Relaxed crystal structures

Ca2SiO4 (P21/c), relaxed in LDA:
{"group": "P2_1/n", "cell": {"a": 5.419, "b": 6.635, "c": 9.126, "beta": 95.42}, "sites": [["Ca", "4e", 0.2754, 0.3463, 0.5675], ["Ca", "4e", 0.2848, 0.9985, 0.2985], ["Si", "4e", 0.2313, 0.7823, 0.5818], ["O", "4e", 0.2847, 0.017, 0.5579], ["O", "4e", 0.0196, 0.7514, 0.6948], ["O", "4e", 0.4905, 0.6662, 0.6378], ["O", "4e", 0.1485, 0.6685, 0.4251]]}

Ca2SiO4 (C2/c), relaxed in r2SCAN:
{"group": "C2/c", "cell": {"a": 9.423, "b": 5.381, "c": 14.095, "beta": 90.33}, "sites": [["Ca", "4a", 0, 0, 0], ["Ca", "4e", 0, 0.9243, 0.25], ["Ca", "8f", 0.3268, 0.9392, 0.3788], ["Si", "8f", 0.3281, 0.9603, 0.1267], ["O", "8f", 0.3233, 0.128, 0.223], ["O", "8f", 0.168, 0.8602, 0.1033], ["O", "8f", 0.3748, 0.1531, 0.0435], ["O", "8f", 0.4387, 0.7258, 0.1366]]}

Ca2SiO4 (P212121), relaxed in r2SCAN:
{"group": "P2_12_12_1", "cell": {"a": 6.767, "b": 5.591, "c": 9.265}, "sites": [["Ca", "4a", 0.3247, 0.2917, 0.3292], ["Ca", "4a", 0.9905, 0.2296, 0.0454], ["Si", "4a", 0.7821, 0.2615, 0.3468], ["O", "4a", 0.004, 0.3216, 0.2937], ["O", "4a", 0.7576, 0.0165, 0.4417], ["O", "4a", 0.7176, 0.4797, 0.4536], ["O", "4a", 0.6331, 0.2356, 0.2078]]}

Ca2SiO4 (Pbcm), relaxed in r2SCAN:
{"group": "Pbcm", "cell": {"a": 5.807, "b": 9.083, "c": 6.949}, "sites": [["Ca", "4c", 0.2082, 0.25, 0], ["Ca", "4d", 0.3261, 0.5708, 0.25], ["Si", "4d", 0.2613, 0.8973, 0.25], ["O", "4d", 0.0576, 0.7731, 0.25], ["O", "4d", 0.491, 0.3031, 0.25], ["O", "8e", 0.2594, 0.0022, 0.0617]]}
